Relaxed structures from a DFT study of CH2C(O)CHC(CH)O adsorbed on Rh(111) precovered with 6.0 CO per nm²

They can include metastable forms and reference structures, such as a clean host or a free molecule. Learned potentials proposed many of the starting structures, and made any amorphous part.

A slab (C11H4O8Rh64), relaxed in rev-vdW-DF2 with the first 32 atoms held:
87
Lattice="10.7803 0 0 -5.3901 9.336 0 0 0 22.5" pbc="T T F"
Rh 0 1.556 6
Rh 2.695 1.556 6
Rh 5.39 1.556 6
Rh 8.085 1.556 6
Rh -1.347 3.89 6
Rh 1.347 3.89 6
Rh 4.043 3.89 6
Rh 6.738 3.89 6
Rh -2.695 6.224 6
Rh 0 6.224 6
Rh 2.695 6.224 6
Rh 5.39 6.224 6
Rh -4.043 8.558 6
Rh -1.348 8.558 6
Rh 1.348 8.558 6
Rh 4.043 8.558 6
Rh 1.347 0.778 8.2
Rh 4.043 0.778 8.2
Rh 6.738 0.778 8.2
Rh 9.433 0.778 8.2
Rh 0 3.112 8.2
Rh 2.695 3.112 8.2
Rh 5.39 3.112 8.2
Rh 8.085 3.112 8.2
Rh -1.347 5.446 8.2
Rh 1.347 5.446 8.2
Rh 4.043 5.446 8.2
Rh 6.738 5.446 8.2
Rh -2.695 7.78 8.2
Rh 0 7.78 8.2
Rh 2.695 7.78 8.2
Rh 5.39 7.78 8.2
Rh 0.005 0.005 10.369
Rh 2.687 0.01 10.371
Rh 8.084 0.001 10.379
Rh 1.334 2.337 10.394
Rh 4.043 2.347 10.367
Rh 6.737 2.343 10.358
Rh 9.424 2.336 10.37
Rh -2.685 4.665 10.369
Rh 0.015 4.655 10.374
Rh 2.701 4.661 10.376
Rh 5.384 4.672 10.381
Rh -4.045 7.016 10.374
Rh -1.354 7.004 10.365
Rh 1.339 7.014 10.367
Rh 4.035 7.011 10.358
Rh 0.01 9.326 10.363
Rh 5.383 1.55 12.55
Rh 4.006 3.881 12.547
Rh 2.733 1.552 12.556
Rh -1.315 3.876 12.568
Rh 1.333 3.932 12.633
Rh 6.731 3.92 12.644
Rh -2.725 6.226 12.644
Rh -0.018 6.206 12.589
Rh 2.667 6.224 12.563
Rh 5.393 6.237 12.637
Rh 4.022 8.546 12.566
Rh -4.058 8.63 12.623
Rh -1.369 8.572 12.582
Rh 0.003 1.53 12.72
Rh 8.072 1.567 12.673
Rh 1.336 8.559 12.661
C -1.351 2.372 14.035
C 6.53 2.42 14.025
C 4.012 6.91 13.984
C -1.382 6.995 13.987
C 6.71 5.473 14.107
C 0.636 0.28 14.258
C 1.342 8.605 14.51
O 3.878 3.792 14.57
C 2.767 1.692 14.655
C 2.731 3.164 14.663
C 1.518 3.944 14.771
H 5.231 9.115 14.835
H 3.714 1.319 15.072
H 1.69 4.972 15.11
C 1.579 0.933 15.201
O 6.45 2.317 15.197
O -1.388 2.496 15.214
H 0.654 3.464 15.235
O 3.916 6.993 15.161
O -1.29 7.065 15.167
O 6.709 5.473 15.282
O 1.347 8.632 15.659
O 1.407 0.86 16.407

A slab (C11H4O8Rh64), relaxed in rev-vdW-DF2 with the first 32 atoms held:
87
Lattice="10.7803 0 0 -5.3901 9.336 0 0 0 22.5" pbc="T T F"
Rh 0 1.556 6
Rh 2.695 1.556 6
Rh 5.39 1.556 6
Rh 8.085 1.556 6
Rh -1.347 3.89 6
Rh 1.347 3.89 6
Rh 4.043 3.89 6
Rh 6.738 3.89 6
Rh -2.695 6.224 6
Rh 0 6.224 6
Rh 2.695 6.224 6
Rh 5.39 6.224 6
Rh -4.043 8.558 6
Rh -1.348 8.558 6
Rh 1.348 8.558 6
Rh 4.043 8.558 6
Rh 1.347 0.778 8.2
Rh 4.043 0.778 8.2
Rh 6.738 0.778 8.2
Rh 9.433 0.778 8.2
Rh 0 3.112 8.2
Rh 2.695 3.112 8.2
Rh 5.39 3.112 8.2
Rh 8.085 3.112 8.2
Rh -1.347 5.446 8.2
Rh 1.347 5.446 8.2
Rh 4.043 5.446 8.2
Rh 6.738 5.446 8.2
Rh -2.695 7.78 8.2
Rh 0 7.78 8.2
Rh 2.695 7.78 8.2
Rh 5.39 7.78 8.2
Rh 0.003 0.005 10.359
Rh 2.692 0.012 10.389
Rh 5.381 0.011 10.358
Rh 8.086 0 10.377
Rh 1.343 2.332 10.377
Rh 4.04 2.342 10.382
Rh 6.749 2.332 10.378
Rh 9.423 2.333 10.373
Rh 0.011 4.664 10.368
Rh 2.698 4.661 10.376
Rh 5.384 4.674 10.393
Rh 8.077 4.673 10.365
Rh -1.347 7 10.36
Rh 1.343 7.006 10.353
Rh 4.041 7.011 10.367
Rh 6.732 7.007 10.385
Rh 0.003 6.202 12.494
Rh 4.035 8.56 12.537
Rh -0.011 1.545 12.593
Rh 2.675 1.593 12.569
Rh 5.388 1.563 12.572
Rh -1.332 3.899 12.584
Rh 1.3 3.917 12.616
Rh 4.036 3.882 12.576
Rh 6.719 3.895 12.588
Rh -2.692 6.256 12.643
Rh 2.663 6.25 12.585
Rh -1.359 8.552 12.65
Rh 8.094 1.573 12.677
Rh 5.347 6.224 12.667
Rh -4.051 8.594 12.71
Rh 1.334 8.557 12.677
C 5.363 0.01 14.029
C -2.663 4.689 13.979
C 2.319 7.534 14.106
C -2.619 7.753 14.111
C 0.393 0.326 14.187
C 8.159 1.561 14.524
C 5.303 6.226 14.517
O 3.759 3.75 14.605
C 2.496 1.732 14.663
C 2.568 3.198 14.67
H 4.967 9.14 14.728
C 1.387 4.027 14.754
H 3.381 1.272 15.123
H 1.576 5.052 15.085
O 5.351 0.171 15.204
C 1.212 1.1 15.156
H 0.492 3.577 15.194
O 8.114 4.58 15.16
O 2.443 7.519 15.278
O -2.619 7.753 15.291
O 8.208 1.532 15.671
O 5.304 6.246 15.665
O 0.856 1.245 16.315

A slab (C11H4O8Rh64), relaxed in rev-vdW-DF2 with the first 32 atoms held:
87
Lattice="10.7803 0 0 -5.3901 9.336 0 0 0 22.5" pbc="T T F"
Rh 0 1.556 6
Rh 2.695 1.556 6
Rh 5.39 1.556 6
Rh 8.085 1.556 6
Rh -1.347 3.89 6
Rh 1.347 3.89 6
Rh 4.043 3.89 6
Rh 6.738 3.89 6
Rh -2.695 6.224 6
Rh 0 6.224 6
Rh 2.695 6.224 6
Rh 5.39 6.224 6
Rh -4.043 8.558 6
Rh -1.348 8.558 6
Rh 1.348 8.558 6
Rh 4.043 8.558 6
Rh 1.347 0.778 8.2
Rh 4.043 0.778 8.2
Rh 6.738 0.778 8.2
Rh 9.433 0.778 8.2
Rh 0 3.112 8.2
Rh 2.695 3.112 8.2
Rh 5.39 3.112 8.2
Rh 8.085 3.112 8.2
Rh -1.347 5.446 8.2
Rh 1.347 5.446 8.2
Rh 4.043 5.446 8.2
Rh 6.738 5.446 8.2
Rh -2.695 7.78 8.2
Rh 0 7.78 8.2
Rh 2.695 7.78 8.2
Rh 5.39 7.78 8.2
Rh 2.694 0.003 10.381
Rh 1.354 2.334 10.351
Rh 4.058 2.33 10.387
Rh 6.714 2.339 10.383
Rh 9.433 2.331 10.374
Rh -0.001 4.668 10.363
Rh 2.7 4.67 10.37
Rh 5.373 4.683 10.394
Rh 8.072 4.673 10.361
Rh -1.36 7.001 10.354
Rh 1.354 7.003 10.369
Rh 4.039 7.003 10.36
Rh 6.73 7 10.367
Rh -5.387 9.33 10.376
Rh -0.001 9.335 10.379
Rh 2.675 9.334 10.39
Rh 5.369 1.545 12.582
Rh -0.014 1.551 12.556
Rh 2.647 1.56 12.586
Rh 1.322 3.891 12.592
Rh 6.731 3.875 12.569
Rh -0.014 6.23 12.554
Rh 2.697 6.234 12.562
Rh -2.733 6.27 12.581
Rh -1.336 8.521 12.586
Rh 1.302 8.534 12.616
Rh 4.015 8.578 12.64
Rh 8.086 1.584 12.673
Rh -1.372 3.915 12.669
Rh 4.011 3.862 12.66
Rh 5.389 6.253 12.693
Rh -4.005 8.619 12.651
C 9.369 0.711 14.042
C 0.012 4.697 13.992
C 3.952 7.035 14.038
C 8.007 3.299 14.084
C 6.807 6.375 14.147
C 1.833 0.587 14.188
C 3.875 3.801 14.514
O 5.335 1.257 14.609
H 1.012 1.081 14.738
C -1.392 8.603 14.69
C -0.099 9.285 14.677
C 1.13 8.526 14.751
H 1.039 7.5 15.124
H -1.374 7.605 15.148
C 2.822 0.084 15.173
O 9.492 0.797 15.215
O 0.107 4.816 15.169
O 3.83 6.975 15.213
H 1.976 9.074 15.17
O 7.906 3.315 15.256
O 6.884 6.404 15.318
O 3.793 3.776 15.658
O 2.688 0.302 16.365

A slab (C11H4O8Rh64), relaxed in rev-vdW-DF2 with the first 32 atoms held:
87
Lattice="10.7803 0 0 -5.3901 9.336 0 0 0 22.5" pbc="T T F"
Rh 0 1.556 6
Rh 2.695 1.556 6
Rh 5.39 1.556 6
Rh 8.085 1.556 6
Rh -1.347 3.89 6
Rh 1.347 3.89 6
Rh 4.043 3.89 6
Rh 6.738 3.89 6
Rh -2.695 6.224 6
Rh 0 6.224 6
Rh 2.695 6.224 6
Rh 5.39 6.224 6
Rh -4.043 8.558 6
Rh -1.348 8.558 6
Rh 1.348 8.558 6
Rh 4.043 8.558 6
Rh 1.347 0.778 8.2
Rh 4.043 0.778 8.2
Rh 6.738 0.778 8.2
Rh 9.433 0.778 8.2
Rh 0 3.112 8.2
Rh 2.695 3.112 8.2
Rh 5.39 3.112 8.2
Rh 8.085 3.112 8.2
Rh -1.347 5.446 8.2
Rh 1.347 5.446 8.2
Rh 4.043 5.446 8.2
Rh 6.738 5.446 8.2
Rh -2.695 7.78 8.2
Rh 0 7.78 8.2
Rh 2.695 7.78 8.2
Rh 5.39 7.78 8.2
Rh 1.359 2.348 10.347
Rh 5.382 0.009 10.368
Rh 4.04 2.328 10.382
Rh 6.727 2.333 10.373
Rh 9.427 2.331 10.358
Rh -2.687 4.657 10.43
Rh -0.021 4.665 10.399
Rh 2.691 4.676 10.352
Rh 5.397 4.662 10.382
Rh -4.037 7.001 10.375
Rh -1.353 7.003 10.381
Rh 1.333 7.006 10.361
Rh 4.041 7.008 10.382
Rh -2.697 9.329 10.365
Rh 2.701 9.319 10.366
Rh 5.387 9.319 10.354
Rh 0.016 1.503 12.493
Rh 8.014 1.511 12.55
Rh 1.339 3.846 12.574
Rh 4.023 3.926 12.562
Rh 6.709 3.87 12.56
Rh 5.367 6.232 12.638
Rh 2.689 6.255 12.65
Rh -4.041 8.525 12.65
Rh -1.347 8.594 12.564
Rh 1.323 8.552 12.561
Rh 2.683 1.565 12.673
Rh 5.36 1.573 12.66
Rh -1.328 3.823 12.65
Rh -2.692 6.186 12.714
Rh -0.013 6.21 12.69
Rh 4.061 8.656 12.722
C 1.383 7.051 14.038
C -2.616 9.33 14.018
C 1.926 2.787 14.143
C 3.985 5.464 14.061
C 6.651 6.794 14.108
C 10.014 0.713 14.176
C -1.34 5.96 14.21
C 9.032 1.791 14.499
O -1.348 3.043 14.581
O 6.699 3.626 14.58
C 7.659 1.408 14.687
C 6.527 2.335 14.711
C 5.217 1.77 14.832
H -0.092 0.343 14.965
H 7.46 0.388 15.029
H 4.421 2.455 15.13
O 3.982 5.314 15.23
O 1.401 7.247 15.207
O -2.584 9.248 15.2
H 5.142 0.764 15.252
O 1.89 2.817 15.314
O 6.593 6.878 15.279
O -1.322 5.893 15.375

A slab (C11H4O8Rh64), relaxed in rev-vdW-DF2 with the first 32 atoms held:
87
Lattice="10.7803 0 0 -5.3901 9.336 0 0 0 22.5" pbc="T T F"
Rh 0 1.556 6
Rh 2.695 1.556 6
Rh 5.39 1.556 6
Rh 8.085 1.556 6
Rh -1.347 3.89 6
Rh 1.347 3.89 6
Rh 4.043 3.89 6
Rh 6.738 3.89 6
Rh -2.695 6.224 6
Rh 0 6.224 6
Rh 2.695 6.224 6
Rh 5.39 6.224 6
Rh -4.043 8.558 6
Rh -1.348 8.558 6
Rh 1.348 8.558 6
Rh 4.043 8.558 6
Rh 1.347 0.778 8.2
Rh 4.043 0.778 8.2
Rh 6.738 0.778 8.2
Rh 9.433 0.778 8.2
Rh 0 3.112 8.2
Rh 2.695 3.112 8.2
Rh 5.39 3.112 8.2
Rh 8.085 3.112 8.2
Rh -1.347 5.446 8.2
Rh 1.347 5.446 8.2
Rh 4.043 5.446 8.2
Rh 6.738 5.446 8.2
Rh -2.695 7.78 8.2
Rh 0 7.78 8.2
Rh 2.695 7.78 8.2
Rh 5.39 7.78 8.2
Rh 1.356 2.332 10.348
Rh 2.696 0.003 10.39
Rh 5.388 0.002 10.379
Rh 8.067 0.002 10.387
Rh -1.346 2.336 10.375
Rh 4.054 2.331 10.39
Rh 6.713 2.341 10.367
Rh -0.003 4.668 10.366
Rh 2.7 4.666 10.372
Rh 5.379 4.683 10.398
Rh 8.072 4.672 10.361
Rh -1.36 7.008 10.355
Rh 1.351 7.002 10.365
Rh 4.04 7.003 10.357
Rh 6.732 7.002 10.367
Rh -5.384 9.329 10.379
Rh -0.021 1.554 12.567
Rh 2.642 1.559 12.59
Rh 5.384 1.554 12.573
Rh 8.074 1.563 12.596
Rh 1.321 3.888 12.589
Rh 6.741 3.878 12.578
Rh -0.006 6.236 12.559
Rh 2.694 6.234 12.561
Rh -2.714 6.263 12.57
Rh -1.322 8.537 12.595
Rh 1.306 8.53 12.624
Rh 4.008 8.582 12.637
Rh -1.376 3.923 12.702
Rh 4.022 3.868 12.657
Rh 5.386 6.257 12.667
Rh -4.004 8.606 12.728
C 9.385 0.79 14.001
C 0.055 4.704 14.001
C 3.921 7.04 14.022
C -3.946 6.958 14.051
C 1.857 0.622 14.227
C 7.997 3.734 14.154
C 3.928 3.819 14.516
O 5.466 1.299 14.605
C -1.331 8.698 14.693
C -0.012 9.33 14.685
H 1.03 1.095 14.786
C 1.183 8.526 14.765
H 1.054 7.506 15.141
C 2.926 0.239 15.179
O 9.431 0.9 15.181
O 0.157 4.836 15.177
O -3.885 6.863 15.23
O 3.845 6.971 15.201
H -1.354 7.702 15.156
H 2.059 9.04 15.167
O 7.905 3.706 15.32
O 3.872 3.802 15.661
O 2.91 0.623 16.335
